Relaxed structures from a DFT study of Ge on Sn's site beside a vacancy of S in free-standing monolayer 1T-SnS2

They can include metastable forms and reference structures, such as a clean host or a free molecule. Learned potentials proposed many of the starting structures, and made any amorphous part.

A slab (GeS71Sn35, charge +2), relaxed in r2SCAN+rVV10:
107
Lattice="21.931 0 0 -10.9655 18.9928 0 0 0 19" pbc="T T F"
S 3.748 4.253 7.941
S 18.191 4.257 7.913
S 14.598 4.217 8.038
S 16.437 7.41 8.049
S 10.972 16.878 8.003
S 5.444 1.042 8.104
S 9.125 1.04 8.111
S 12.799 1.039 8.096
S 16.485 1.041 8.071
S 0.009 4.163 8.072
S 7.33 4.214 8.062
S 10.962 4.213 8.069
S -1.821 7.384 8.073
S 1.829 7.38 8.083
S 5.496 7.405 8.066
S 9.142 7.39 8.067
S 12.786 7.393 8.06
S 10.967 10.548 8.079
S -3.652 10.561 8.121
S 0.002 10.554 8.129
S 3.655 10.556 8.123
S 7.311 10.558 8.097
S 14.622 10.564 8.096
S -5.486 13.727 8.142
S 1.829 13.717 8.146
S 5.487 13.721 8.131
S 9.139 13.709 8.083
S 12.798 13.713 8.091
S -7.327 16.887 8.124
S -3.669 16.878 8.145
S -0.002 16.872 8.139
S 3.668 16.875 8.126
S 7.333 16.881 8.102
S 1.648 1.014 8.206
S 20.287 1.013 8.179
S -1.829 13.719 8.152
Sn 2.013 3.264 9.322
Sn 19.922 3.261 9.296
Ge 10.966 18.675 9.352
Sn 5.541 3.161 9.521
Sn 9.154 3.161 9.549
Sn 12.781 3.161 9.534
Sn 16.394 3.162 9.488
Sn 7.33 6.336 9.529
Sn 10.967 6.328 9.533
Sn 14.605 6.336 9.51
Sn 0.001 6.358 9.54
Sn 3.689 6.375 9.517
Sn 18.246 6.375 9.496
Sn 12.792 9.491 9.549
Sn 10.967 12.637 9.548
Sn 9.121 15.779 9.545
Sn -5.491 9.507 9.562
Sn -1.828 9.512 9.581
Sn 1.83 9.511 9.585
Sn 5.494 9.507 9.57
Sn 9.142 9.491 9.551
Sn 14.624 12.65 9.586
Sn -3.653 12.665 9.613
Sn 0.001 12.668 9.618
Sn 3.655 12.664 9.607
Sn 7.309 12.65 9.579
Sn -5.476 15.821 9.616
Sn -1.824 15.825 9.621
Sn 1.827 15.825 9.611
Sn 5.478 15.821 9.596
Sn 12.814 15.78 9.56
Sn -7.323 18.976 9.587
Sn -3.654 18.983 9.591
Sn 0.001 18.985 9.583
Sn 3.657 18.983 9.566
Sn 7.326 18.978 9.552
S 18.357 2.146 10.931
S -1.816 5.181 10.925
S 1.812 5.185 10.942
S 16.473 5.256 10.948
S -9.312 18.013 10.931
S 9.309 18.021 10.916
S 3.573 2.147 10.962
S 7.293 2.115 11.03
S 10.972 2.115 11.027
S 14.647 2.116 11.003
S 5.461 5.26 10.974
S 9.135 5.272 11.005
S 12.806 5.269 10.993
S -3.649 8.409 11.02
S 0 8.409 11.038
S 3.651 8.414 11.032
S 7.311 8.426 11.017
S 10.968 8.431 11.011
S 14.625 8.421 11.007
S 9.145 11.606 11.027
S 12.787 11.604 11.029
S 10.962 14.789 11
S 5.531 17.957 11.041
S -5.488 11.596 11.059
S -1.827 11.592 11.074
S 1.831 11.595 11.073
S 5.492 11.602 11.058
S -7.333 14.788 11.066
S -3.662 14.775 11.087
S 0.004 14.774 11.087
S 3.668 14.778 11.075
S 7.333 14.793 11.051
S -1.834 17.948 11.068
S 1.845 17.949 11.055
S -5.525 17.953 11.069

A slab (GeS71Sn35), relaxed in r2SCAN+rVV10:
107
Lattice="21.931 0 0 -10.9655 18.9928 0 0 0 19" pbc="T T F"
S 3.83 4.295 7.827
S 18.102 4.295 7.825
S 0.001 4.125 7.879
S -1.845 7.38 7.936
S 1.847 7.38 7.936
S 1.89 1.02 8.01
S 20.042 1.02 8.008
S 7.362 4.222 8.034
S 14.57 4.223 8.033
S 5.531 7.427 8.003
S 16.401 7.427 8.003
S 0.001 10.546 8.014
S -3.667 10.555 8.042
S 3.668 10.555 8.041
S 5.506 1.026 8.068
S 9.149 1.047 8.085
S 12.782 1.047 8.083
S 16.426 1.027 8.065
S 10.966 4.226 8.072
S 9.157 7.414 8.067
S 12.776 7.414 8.067
S 7.335 10.591 8.09
S 10.967 10.598 8.124
S 14.598 10.591 8.092
S -5.491 13.722 8.11
S -1.831 13.708 8.072
S 1.831 13.707 8.071
S 5.491 13.722 8.107
S -7.329 16.853 8.143
S -3.658 16.861 8.094
S 0 16.87 8.084
S 3.658 16.86 8.091
S 7.33 16.853 8.14
S 9.167 13.786 8.185
S 12.766 13.786 8.187
S 10.967 17.1 8.393
Sn 2.05 3.182 9.086
Sn 19.882 3.182 9.084
Sn 0 6.288 9.341
Sn 3.688 6.343 9.398
Sn 18.244 6.343 9.397
Sn 5.546 3.144 9.471
Sn 16.386 3.144 9.469
Sn 9.154 3.162 9.54
Sn 12.778 3.162 9.539
Sn 7.33 6.34 9.498
Sn 10.966 6.341 9.54
Sn 14.603 6.34 9.498
Sn -1.825 9.48 9.46
Sn 1.826 9.48 9.461
Sn 5.494 9.507 9.511
Sn 16.438 9.507 9.512
Sn 0.001 12.65 9.52
Sn -3.656 12.658 9.541
Sn 3.657 12.657 9.54
Sn -1.827 15.818 9.55
Sn 1.828 15.818 9.548
Sn -3.652 18.981 9.546
Sn 3.653 18.981 9.544
Sn 9.144 9.516 9.561
Sn 12.788 9.516 9.563
Sn -7.314 12.681 9.592
Sn 7.315 12.681 9.59
Sn 10.966 12.694 9.641
Sn -5.486 15.833 9.589
Sn 5.487 15.833 9.586
Sn -7.351 18.985 9.555
Sn 0 18.982 9.551
Sn 7.351 18.985 9.552
Sn -9.138 15.87 9.712
Sn 9.138 15.87 9.71
Ge 10.966 18.976 9.931
S -1.798 5.12 10.738
S 1.799 5.12 10.739
S 3.604 2.198 10.884
S 18.328 2.198 10.881
S 5.461 5.271 10.906
S 16.471 5.27 10.905
S 0 8.35 10.881
S -3.626 8.382 10.924
S 3.628 8.383 10.924
S 7.312 2.129 11.001
S 10.966 2.113 11.016
S 14.621 2.129 10.999
S 9.131 5.285 10.993
S 12.801 5.284 10.993
S 7.296 8.429 10.988
S 10.966 8.438 11.021
S 14.636 8.428 10.989
S -5.457 11.572 11.015
S -1.816 11.557 10.971
S 1.817 11.558 10.97
S 5.458 11.572 11.013
S 0.001 14.747 11.005
S -3.637 14.756 11.025
S 3.639 14.756 11.023
S -1.821 17.932 11.017
S 1.823 17.932 11.015
S -5.47 17.967 11.023
S 5.471 17.967 11.02
S 9.125 11.593 11.063
S 12.806 11.593 11.065
S -7.266 14.743 11.091
S 7.267 14.743 11.088
S 10.965 14.765 11.154
S -9.012 17.911 11.175
S 9.011 17.911 11.172

A slab (GeS71Sn35), relaxed in r2SCAN+rVV10:
107
Lattice="21.931 0 0 -10.9655 18.9928 0 0 0 19" pbc="T T F"
S 18.169 4.293 7.797
S 10.989 16.806 7.841
S 20.316 1.038 7.946
S 16.481 1.063 7.903
S 14.58 4.222 7.943
S 9.138 13.673 7.941
S 7.351 16.876 7.913
S 9.114 1.047 8.042
S 12.798 1.053 7.984
S 10.918 4.204 8.018
S 0.005 4.318 7.963
S 9.088 7.345 8.044
S -1.815 7.42 8.001
S 12.762 7.37 7.986
S 16.431 7.408 7.961
S 3.659 10.549 8.036
S 7.288 10.511 8.015
S 10.948 10.512 7.983
S 14.615 10.54 7.988
S -3.655 10.564 8.001
S 0.026 10.567 8.016
S -5.476 13.711 8.007
S -1.814 13.727 8.007
S 1.849 13.727 8.007
S 5.499 13.718 7.987
S 12.807 13.683 7.963
S -7.293 16.877 8.027
S -3.645 16.893 8.027
S 0.014 16.889 8.008
S 3.681 16.888 7.97
S 1.708 0.919 8.116
S 5.438 1.064 8.109
S 7.212 4.187 8.129
S 5.423 7.311 8.122
S 1.858 7.384 8.083
S 3.429 4.073 8.393
Sn -1.906 3.31 9.087
Ge 11.063 18.673 9.122
Sn 18.365 0.028 9.315
Sn 14.658 0.005 9.417
Sn 12.782 3.159 9.444
Sn 16.441 3.176 9.356
Sn 14.608 6.328 9.424
Sn -3.659 6.378 9.408
Sn 7.313 12.645 9.445
Sn 10.967 12.625 9.42
Sn -9.088 15.768 9.433
Sn 5.512 15.843 9.424
Sn 9.158 15.792 9.367
Sn 10.97 -0.001 9.476
Sn 9.106 3.148 9.518
Sn 0.014 6.336 9.508
Sn 10.941 6.311 9.479
Sn -5.485 9.499 9.458
Sn -1.822 9.516 9.466
Sn 1.829 9.497 9.517
Sn 5.466 9.477 9.515
Sn 9.12 9.466 9.477
Sn 12.784 9.475 9.452
Sn 14.631 12.637 9.459
Sn -3.644 12.665 9.47
Sn 0.013 12.67 9.474
Sn 3.668 12.666 9.477
Sn -5.468 15.816 9.481
Sn -1.817 15.83 9.479
Sn 1.847 15.835 9.464
Sn -3.679 18.984 9.527
Sn 7.27 6.298 9.57
Sn -7.349 18.989 9.558
Sn 5.408 3.128 9.673
Sn 3.602 6.293 9.658
Sn 1.617 3.075 10.078
S 18.43 2.159 10.726
S 9.367 18.063 10.689
S -1.871 5.193 10.843
S 16.466 5.258 10.847
S -9.309 17.906 10.832
S 5.595 17.982 10.845
S 11.003 2.1 10.943
S 14.687 2.112 10.872
S 12.809 5.262 10.913
S -3.671 8.432 10.922
S 10.967 8.431 10.934
S 14.616 8.423 10.91
S -5.485 11.595 10.933
S -1.83 11.622 10.938
S 5.509 11.644 10.944
S 9.144 11.61 10.91
S 12.784 11.592 10.909
S -7.32 14.738 10.939
S -3.644 14.756 10.943
S 0.022 14.782 10.937
S 3.699 14.804 10.917
S 7.362 14.82 10.882
S 10.965 14.762 10.854
S 1.882 17.951 10.913
S 7.35 2.073 11.025
S 9.151 5.261 10.987
S 7.315 8.449 10.984
S -0.046 8.476 10.955
S 3.663 8.504 11.017
S 1.835 11.636 10.954
S -5.498 17.87 10.979
S -1.809 17.924 10.956
S 5.479 5.274 11.103
S 3.788 1.927 11.203
S 1.757 5.525 11.186

A slab (GeS71Sn35), relaxed in r2SCAN+rVV10:
107
Lattice="21.931 0 0 -10.9655 18.9928 0 0 0 19" pbc="T T F"
S 19.952 0.97 7.789
S 11.004 16.788 7.926
S 3.741 4.24 8.019
S 0.063 4.339 8.04
S 16.379 1.082 8.113
S 7.308 4.2 8.141
S 1.84 7.422 8.146
S 5.493 7.398 8.133
S 9.145 7.377 8.142
S 10.98 10.542 8.141
S 7.316 10.55 8.145
S 5.488 13.709 8.147
S 9.143 13.682 8.093
S 3.638 16.886 8.138
S 7.295 16.862 8.093
S 5.349 1.007 8.221
S 9.085 1.046 8.167
S 12.76 1.05 8.153
S 10.964 4.211 8.158
S 14.652 4.217 8.192
S 16.478 7.34 8.202
S -1.849 7.393 8.165
S 12.808 7.372 8.168
S 14.629 10.541 8.161
S -3.65 10.551 8.158
S -0.002 10.563 8.152
S 3.671 10.565 8.16
S -5.476 13.723 8.167
S -1.829 13.722 8.162
S 1.831 13.72 8.153
S 12.802 13.761 8.181
S -7.303 16.886 8.201
S -3.674 16.877 8.18
S -0.014 16.883 8.159
S 1.514 0.955 8.308
S 18.437 4.12 8.369
Ge 10.572 18.815 8.786
Sn 1.87 3.314 9.332
Sn 18.247 0.048 9.487
Sn 9.146 15.811 9.487
Sn 14.612 0.003 9.611
Sn 5.466 3.147 9.594
Sn 9.124 3.158 9.621
Sn 12.789 3.158 9.626
Sn -0.022 6.342 9.599
Sn 7.31 6.325 9.597
Sn 10.97 6.323 9.619
Sn 3.657 6.369 9.583
Sn -5.467 9.479 9.631
Sn -1.825 9.493 9.628
Sn 1.83 9.514 9.618
Sn 5.493 9.507 9.621
Sn 9.146 9.492 9.605
Sn 12.801 9.485 9.622
Sn -7.293 12.65 9.627
Sn -3.652 12.652 9.627
Sn 0 12.664 9.619
Sn 3.658 12.669 9.624
Sn 7.322 12.667 9.606
Sn 10.98 12.659 9.592
Sn -1.829 15.825 9.634
Sn 1.826 15.829 9.615
Sn 5.477 15.828 9.592
Sn -3.686 18.976 9.646
Sn -0.015 18.989 9.625
Sn 16.471 3.158 9.681
Sn -3.623 6.296 9.706
Sn 14.635 6.317 9.659
Sn -5.479 15.814 9.664
Sn -9.089 15.852 9.716
Sn -7.387 18.905 9.793
Sn -1.675 3.078 9.993
S 9.482 18.193 10.694
S 3.448 2.173 10.99
S 1.823 5.218 11.018
S 5.449 5.266 11.041
S 7.365 14.829 11.038
S 10.91 14.809 11.027
S 5.539 17.919 11.027
S 7.254 2.113 11.09
S 10.931 2.106 11.088
S 14.576 2.094 11.094
S 9.118 5.272 11.077
S 12.776 5.268 11.099
S 3.668 8.437 11.084
S 7.313 8.434 11.071
S 10.958 8.439 11.08
S 14.617 8.444 11.101
S -3.654 8.463 11.109
S 0.029 8.454 11.077
S -5.475 11.591 11.092
S -1.817 11.608 11.091
S 1.839 11.617 11.088
S 5.503 11.625 11.087
S 9.147 11.615 11.063
S 12.784 11.609 11.079
S -7.282 14.711 11.125
S -3.643 14.76 11.107
S 0.009 14.772 11.089
S 3.668 14.776 11.078
S -1.825 17.938 11.098
S 1.835 17.933 11.083
S 18.114 1.953 11.159
S 16.44 5.268 11.153
S -1.783 5.435 11.211
S -9.094 17.83 11.175
S -5.447 17.928 11.155

A slab (GeS71Sn35, charge +1, net moment 1 μB), relaxed in r2SCAN+rVV10:
107
Lattice="21.931 0 0 -10.9655 18.9928 0 0 0 19" pbc="T T F"
S 3.799 4.281 7.904
S 18.133 4.278 7.902
S 0.001 4.145 7.994
S -1.838 7.383 8.027
S 1.84 7.384 8.026
S 1.769 1.026 8.138
S 5.477 1.036 8.115
S 9.14 1.045 8.142
S 12.791 1.044 8.142
S 16.454 1.035 8.113
S 20.161 1.024 8.134
S 7.352 4.217 8.085
S 10.966 4.217 8.119
S 14.58 4.216 8.085
S 5.519 7.417 8.059
S 9.153 7.398 8.103
S 12.78 7.398 8.103
S 16.414 7.416 8.06
S -3.662 10.558 8.105
S 0 10.554 8.092
S 3.663 10.559 8.104
S 7.324 10.572 8.12
S 10.966 10.567 8.129
S 14.608 10.572 8.121
S -5.488 13.723 8.148
S -1.83 13.718 8.139
S 1.83 13.718 8.139
S 5.488 13.723 8.147
S -3.66 16.873 8.15
S 3.659 16.872 8.149
S 9.148 13.74 8.155
S 12.783 13.742 8.156
S -7.325 16.87 8.153
S 0 16.876 8.152
S 7.324 16.868 8.152
S 10.965 16.958 8.198
Sn 2.038 3.227 9.215
Sn 19.895 3.226 9.212
Sn 5.545 3.155 9.529
Sn 16.388 3.154 9.528
Sn 0.002 6.324 9.453
Sn 7.33 6.338 9.546
Sn 14.603 6.338 9.547
Sn 3.69 6.361 9.477
Sn 18.244 6.36 9.477
Sn -1.827 9.496 9.541
Sn 1.828 9.496 9.54
Sn 9.154 3.161 9.591
Sn 12.778 3.161 9.59
Sn 10.966 6.334 9.58
Sn 5.493 9.507 9.564
Sn 9.143 9.502 9.587
Sn 12.79 9.502 9.588
Sn 16.439 9.506 9.565
Sn -7.31 12.662 9.611
Sn -3.655 12.661 9.601
Sn 0 12.659 9.594
Sn 3.655 12.661 9.6
Sn 7.31 12.662 9.61
Sn 10.966 12.661 9.616
Sn -9.124 15.816 9.65
Sn -5.482 15.827 9.622
Sn -1.827 15.821 9.619
Sn 1.826 15.821 9.619
Sn 5.48 15.826 9.622
Sn 9.124 15.815 9.649
Ge 10.963 18.786 9.622
Sn -7.338 18.985 9.595
Sn -3.657 18.982 9.604
Sn 0 18.983 9.616
Sn 3.656 18.981 9.604
Sn 7.336 18.983 9.591
S 3.591 2.18 10.947
S 18.343 2.177 10.944
S -1.803 5.151 10.855
S 1.805 5.154 10.855
S 5.459 5.269 10.969
S 9.129 5.28 11.041
S 12.804 5.279 11.041
S 16.475 5.267 10.968
S -3.635 8.398 10.999
S 0.001 8.378 10.977
S 3.637 8.4 10.998
S 7.301 8.429 11.032
S 14.632 8.428 11.033
S -1.822 11.573 11.045
S 1.823 11.573 11.045
S 7.298 2.121 11.053
S 10.966 2.113 11.072
S 14.634 2.12 11.052
S 10.966 8.437 11.052
S -5.473 11.585 11.062
S 5.473 11.585 11.061
S 9.135 11.599 11.072
S 12.796 11.599 11.072
S -7.301 14.765 11.098
S -3.655 14.764 11.082
S 0 14.756 11.079
S 3.654 14.764 11.082
S 7.301 14.764 11.097
S 10.965 14.773 11.094
S -1.834 17.937 11.081
S 1.833 17.936 11.082
S -9.168 17.951 11.073
S -5.507 17.957 11.072
S 5.505 17.956 11.071
S 9.165 17.951 11.072

A slab (GeS71Sn35, charge +1, net moment 1 μB), relaxed in r2SCAN+rVV10:
107
Lattice="21.931 0 0 -10.9655 18.9928 0 0 0 19" pbc="T T F"
S 18.17 4.282 7.879
S 10.982 16.837 7.941
S 16.483 1.058 8.011
S 0.007 4.246 8.044
S 14.588 4.224 8.025
S 16.431 7.409 8.038
S 9.143 13.691 8.033
S 7.348 16.883 8.025
S 9.122 1.046 8.095
S 20.303 1.033 8.078
S 5.442 1.051 8.126
S 12.802 1.052 8.065
S 7.267 4.2 8.118
S 10.942 4.211 8.073
S -1.821 7.399 8.062
S 1.84 7.384 8.101
S 5.458 7.354 8.111
S 9.117 7.367 8.083
S 12.775 7.382 8.058
S 7.304 10.535 8.074
S 10.96 10.529 8.059
S 14.618 10.549 8.071
S -3.656 10.56 8.08
S 0.012 10.559 8.083
S 3.66 10.554 8.088
S -5.482 13.716 8.092
S -1.822 13.723 8.088
S 1.842 13.725 8.084
S 5.5 13.724 8.072
S 12.803 13.696 8.05
S -7.31 16.88 8.095
S -3.657 16.885 8.099
S 0.009 16.884 8.086
S 3.679 16.887 8.064
S 1.679 0.951 8.18
S 3.576 4.154 8.196
Sn 19.967 3.292 9.204
Ge 11.025 18.674 9.249
Sn 14.644 0 9.514
Sn 18.334 0.012 9.45
Sn 12.781 3.161 9.521
Sn 16.417 3.171 9.452
Sn 10.953 6.32 9.538
Sn 14.605 6.333 9.504
Sn -3.674 6.379 9.484
Sn -5.488 9.504 9.538
Sn -1.825 9.516 9.541
Sn 9.13 9.479 9.539
Sn 12.788 9.484 9.533
Sn 10.967 12.631 9.51
Sn 14.629 12.643 9.546
Sn 3.664 12.668 9.549
Sn 7.313 12.65 9.529
Sn -9.1 15.771 9.52
Sn 1.84 15.832 9.548
Sn 5.499 15.836 9.525
Sn 9.144 15.789 9.476
Sn 0.005 18.989 9.547
Sn 5.474 3.143 9.621
Sn 9.129 3.154 9.556
Sn 3.645 6.336 9.608
Sn 7.298 6.316 9.571
Sn 0.005 6.354 9.551
Sn 1.831 9.507 9.559
Sn 5.48 9.494 9.555
Sn -3.647 12.665 9.555
Sn 0.009 12.671 9.552
Sn -5.47 15.817 9.565
Sn -1.818 15.828 9.559
Sn -7.331 18.976 9.594
Sn -3.664 18.983 9.573
Sn 1.817 3.176 9.718
S 18.399 2.156 10.85
S 9.346 18.05 10.819
S -1.844 5.187 10.909
S 16.471 5.258 10.932
S -9.306 17.953 10.902
S 7.323 2.091 11.048
S 10.985 2.105 11.009
S 14.668 2.113 10.967
S 9.139 5.265 11.022
S 12.805 5.266 10.988
S -3.656 8.425 10.997
S 7.309 8.44 11.02
S 10.965 8.433 11.003
S 14.622 8.425 10.992
S -0.021 8.451 11.016
S 3.656 8.466 11.038
S -5.482 11.599 11.018
S -1.825 11.611 11.017
S 1.834 11.619 11.02
S 5.499 11.625 11.012
S 9.143 11.61 10.991
S 12.787 11.601 10.997
S -7.321 14.763 11.023
S -3.648 14.765 11.028
S 0.016 14.778 11.019
S 3.686 14.792 11.006
S 7.35 14.81 10.984
S 10.966 14.777 10.951
S -5.505 17.909 11.043
S -1.819 17.933 11.025
S 1.865 17.948 11.002
S 5.569 17.971 10.961
S 3.696 2.033 11.121
S 5.469 5.268 11.062
S 1.794 5.378 11.106

A slab (GeS71Sn35, charge +1, net moment 1 μB), relaxed in r2SCAN+rVV10:
107
Lattice="21.931 0 0 -10.9655 18.9928 0 0 0 19" pbc="T T F"
S 20.002 1.018 7.799
S 11.006 16.82 7.931
S 12.758 1.055 8.129
S 16.389 1.073 8.055
S 0.058 4.25 8.091
S 3.734 4.225 8.059
S 10.944 4.218 8.149
S 14.604 4.232 8.117
S 18.297 4.215 8.121
S -1.827 7.39 8.132
S 5.489 7.388 8.15
S 9.133 7.382 8.148
S 12.784 7.39 8.142
S 16.448 7.385 8.133
S 7.313 10.548 8.147
S -3.649 10.555 8.141
S 0.009 10.55 8.148
S 10.972 10.552 8.141
S 14.616 10.564 8.149
S 1.836 13.714 8.145
S 5.493 13.709 8.135
S 9.149 13.686 8.088
S 3.651 16.882 8.117
S 7.315 16.866 8.065
S 9.084 1.049 8.18
S 7.3 4.199 8.166
S 1.837 7.383 8.157
S 3.667 10.548 8.16
S -5.474 13.73 8.175
S -1.824 13.72 8.157
S 12.803 13.782 8.195
S -7.293 16.895 8.24
S -3.67 16.881 8.199
S -0.008 16.882 8.152
S 5.35 1.007 8.271
S 1.539 0.967 8.366
Ge 10.609 18.815 8.833
Sn 18.236 0.024 9.45
Sn 1.934 3.287 9.418
Sn 9.156 15.805 9.477
Sn 14.605 0.001 9.572
Sn 5.497 3.141 9.641
Sn 9.132 3.159 9.636
Sn 12.775 3.165 9.597
Sn 16.416 3.171 9.563
Sn 20.066 3.19 9.583
Sn -3.663 6.348 9.604
Sn 7.315 6.328 9.617
Sn 10.962 6.331 9.614
Sn 14.612 6.336 9.6
Sn -0.019 6.359 9.611
Sn 3.67 6.368 9.609
Sn -5.481 9.499 9.605
Sn -1.828 9.506 9.608
Sn 1.83 9.512 9.624
Sn 5.495 9.509 9.628
Sn 9.143 9.498 9.611
Sn 12.793 9.497 9.614
Sn -7.293 12.655 9.635
Sn -3.647 12.656 9.623
Sn 0.005 12.665 9.615
Sn 3.66 12.668 9.616
Sn 7.322 12.667 9.599
Sn 10.981 12.662 9.597
Sn -1.819 15.823 9.636
Sn 1.829 15.827 9.604
Sn 5.48 15.827 9.576
Sn -0.01 18.988 9.618
Sn -5.463 15.806 9.687
Sn -3.668 18.971 9.677
Sn -9.07 15.846 9.752
Sn -7.35 18.886 9.861
S 9.456 18.213 10.701
S 18.217 2.042 11.005
S 14.616 2.105 11.042
S 1.798 5.211 11.043
S 16.45 5.26 11.05
S 7.363 14.847 11.024
S 10.904 14.82 11.035
S 5.548 17.951 11.002
S 7.284 2.109 11.126
S 10.96 2.107 11.085
S 3.493 2.159 11.066
S -1.829 5.312 11.079
S 5.449 5.265 11.073
S 9.127 5.275 11.089
S 12.792 5.27 11.07
S -3.653 8.439 11.071
S 0.006 8.443 11.082
S 3.654 8.437 11.095
S 7.309 8.44 11.084
S 10.961 8.443 11.079
S 14.622 8.437 11.072
S -5.467 11.582 11.088
S -1.814 11.599 11.083
S 1.838 11.614 11.087
S 5.5 11.631 11.084
S 9.143 11.626 11.065
S 12.784 11.612 11.083
S -3.625 14.75 11.117
S 0.021 14.77 11.086
S 3.676 14.786 11.067
S -1.802 17.932 11.11
S 1.853 17.939 11.066
S -7.269 14.704 11.152
S -9.103 17.831 11.2
S -5.418 17.912 11.201

A slab (GeS71Sn35, charge +1, net moment 1 μB), relaxed in HSE06:
107
Lattice="21.9573 0 0 -10.9787 19.0156 0 0 0 19" pbc="T T F"
S 18.18 4.303 7.853
S 11.001 16.851 7.935
S 16.492 1.063 7.991
S 14.592 4.232 8.016
S 16.448 7.425 8.031
S 9.151 13.7 8.029
S 7.359 16.902 8.014
S 9.123 1.05 8.136
S 20.321 1.037 8.062
S 12.804 1.053 8.075
S 10.94 4.215 8.096
S 0.018 4.254 8.072
S -1.818 7.416 8.071
S 1.847 7.393 8.143
S 9.115 7.37 8.112
S 12.78 7.39 8.06
S 7.305 10.541 8.096
S 10.966 10.537 8.064
S -3.656 10.578 8.091
S 0.016 10.576 8.111
S 3.663 10.564 8.123
S 14.634 10.564 8.07
S -5.483 13.738 8.108
S -1.821 13.745 8.116
S 1.842 13.742 8.109
S 5.502 13.736 8.083
S 12.822 13.711 8.053
S -7.311 16.904 8.122
S -3.66 16.911 8.136
S 0.004 16.907 8.113
S 3.678 16.907 8.068
S 1.673 0.951 8.23
S 5.443 1.055 8.182
S 7.268 4.203 8.172
S 5.46 7.361 8.162
S 3.59 4.167 8.255
Sn 19.975 3.304 9.154
Ge 11.04 18.679 9.244
Sn 18.359 0.022 9.405
Sn 16.43 3.178 9.415
Sn 9.156 15.804 9.444
Sn 14.661 0.003 9.494
Sn 12.793 3.166 9.512
Sn 10.963 6.328 9.541
Sn 14.619 6.343 9.481
Sn -3.682 6.394 9.462
Sn -5.497 9.518 9.522
Sn -1.829 9.53 9.542
Sn 9.139 9.49 9.542
Sn 12.801 9.495 9.517
Sn 10.98 12.645 9.493
Sn 7.321 12.666 9.521
Sn 14.648 12.655 9.535
Sn -9.104 15.782 9.515
Sn 5.508 15.859 9.508
Sn 9.138 3.159 9.583
Sn 7.304 6.324 9.605
Sn -0.003 6.363 9.56
Sn 1.83 9.522 9.581
Sn 5.486 9.508 9.578
Sn -3.651 12.681 9.558
Sn 0.008 12.689 9.565
Sn 3.668 12.687 9.558
Sn -5.475 15.834 9.578
Sn -1.82 15.848 9.577
Sn 1.843 15.854 9.552
Sn -7.345 18.992 9.626
Sn -3.671 19.004 9.606
Sn 0.004 19.014 9.559
Sn 5.48 3.145 9.67
Sn 3.648 6.351 9.651
Sn 1.832 3.197 9.764
S 18.414 2.167 10.791
S 9.362 18.078 10.775
S 14.691 2.119 10.928
S -1.867 5.19 10.87
S 16.487 5.262 10.885
S 7.364 14.836 10.948
S 10.972 14.793 10.915
S -9.318 17.944 10.894
S 5.588 18.003 10.914
S 11.007 2.109 11.004
S 9.157 5.275 11.028
S 12.826 5.274 10.961
S -3.67 8.436 10.969
S 10.982 8.447 10.983
S 14.637 8.434 10.957
S -0.032 8.464 11.01
S 7.322 8.458 11.025
S -5.493 11.608 10.994
S -1.831 11.624 11.008
S 1.837 11.64 11.019
S 9.156 11.629 10.967
S 12.8 11.613 10.966
S 5.51 11.651 11.004
S -7.331 14.766 11.007
S -3.654 14.778 11.024
S 0.02 14.799 11.016
S 3.698 14.819 10.988
S -1.816 17.953 11.031
S 1.878 17.974 10.983
S 3.703 2.023 11.147
S 7.338 2.09 11.07
S 5.476 5.279 11.089
S 1.784 5.404 11.125
S 3.66 8.49 11.053
S -5.513 17.92 11.053
